Relaxed point defects in Ti2Si (I4/mcm)

Each is one defect in a periodic cell, named by the atoms that it adds and removes. Nearby atoms may have rearranged, and its site needn't be the most stable one. Unless it was free, the lattice is the bulk crystal's, which may come from another functional.

Mo in place of one Ti atom (MoSi16Ti31), relaxed in r2SCAN:
48
Lattice="0 0 9.8385 6.134 -6.134 -4.9193 6.134 6.134 4.9193" pbc="T T T"
Si 6.134 -6.127 -3.688
Ti 7.085 -4.01 -2.45
Si 3.07 -3.063 -1.226
Si 9.202 -3.063 -1.228
Ti 5.188 -4.015 0.002
Ti 7.079 -2.124 0.002
Ti 4.01 -0.941 0.002
Ti 10.148 -0.94 0.002
Si 3.07 -3.063 1.23
Si 9.202 -3.063 1.231
Si 6.14 -0.002 1.231
Ti 7.085 -4.01 2.454
Ti 5.193 -2.118 2.454
Ti 2.127 -0.942 2.461
Ti 8.256 -0.948 2.461
Ti 4.004 0.935 2.461
Ti 10.156 0.953 2.469
Ti 7.088 2.121 2.46
Si 6.134 -6.127 3.691
Si 3.076 -3.069 3.691
Si 9.198 -3.058 3.696
Si 0.006 0.001 3.693
Si 6.145 -0.006 3.696
Ti 5.233 -3.97 4.921
Mo 7.116 -2.087 4.921
Ti 4.033 -0.958 4.921
Ti 10.148 -0.94 4.921
Ti 2.128 0.941 4.921
Ti 8.263 0.945 4.921
Ti 5.188 2.121 4.921
Ti 7.081 4.017 4.921
Si 9.198 -3.058 6.146
Si 0.006 0.001 6.149
Si 6.145 -0.006 6.146
Si 3.076 -3.069 6.151
Ti 5.193 -2.118 7.388
Ti 2.127 -0.942 7.381
Ti 8.256 -0.948 7.381
Ti 4.005 0.935 7.381
Ti 10.156 0.953 7.373
Ti 7.088 2.121 7.382
Ti 5.191 4.019 7.379
Si 6.14 -0.002 8.611
Ti 8.264 0.945 9.84
Ti 2.111 0.964 9.84
Ti 5.191 2.119 9.841
Ti 7.086 4.012 9.84
Ti 5.191 4.019 12.301

Mo in place of one Si atom (MoSi15Ti32), relaxed in r2SCAN:
48
Lattice="0 0 9.8385 6.134 -6.134 -4.9193 6.134 6.134 4.9193" pbc="T T T"
Ti 7.072 -4 -2.4
Si 3.076 -3.074 -1.227
Si 9.209 -3.054 -1.229
Ti 5.192 -3.993 0.016
Ti 7.081 -2.106 0.003
Ti 4.013 -0.952 0.009
Ti 10.162 -0.93 -0.029
Si 9.208 -3.042 1.223
Mo 0.294 0 1.232
Si 6.12 0.003 1.232
Ti 7.084 -3.983 2.451
Ti 5.178 -2.121 2.459
Ti 8.25 -0.932 2.459
Ti 10.162 0.936 2.493
Ti 4.013 0.958 2.455
Ti 7.081 2.112 2.46
Ti 2.15 -1.006 2.563
Si 9.21 -3.025 3.676
Si 6.123 -0.002 3.693
Si 12.251 0.004 3.744
Ti 5.171 -4.069 4.899
Ti 7.073 -2.123 4.917
Ti 4.011 -0.957 4.934
Ti 10.133 -0.93 4.935
Ti 8.244 0.947 4.922
Ti 2.144 0.956 4.919
Ti 5.179 2.118 4.916
Ti 7.073 4.005 4.862
Si 9.192 -3.052 6.152
Si 0.019 0.003 6.151
Si 6.128 0.003 6.151
Si 9.192 3.058 6.15
Ti 5.18 -2.112 7.386
Ti 2.144 -0.95 7.383
Ti 8.244 -0.941 7.38
Ti 10.133 0.936 7.367
Ti 4.011 0.963 7.367
Ti 7.073 2.129 7.384
Ti 5.17 4.076 7.404
Si 6.122 0.008 8.609
Si 12.251 0.002 8.558
Si 9.21 3.031 8.626
Ti 2.149 1.011 9.739
Ti 8.249 0.939 9.843
Ti 5.178 2.127 9.843
Ti 7.084 3.989 9.85
Si 9.208 3.048 11.078
Ti 5.192 3.999 12.286
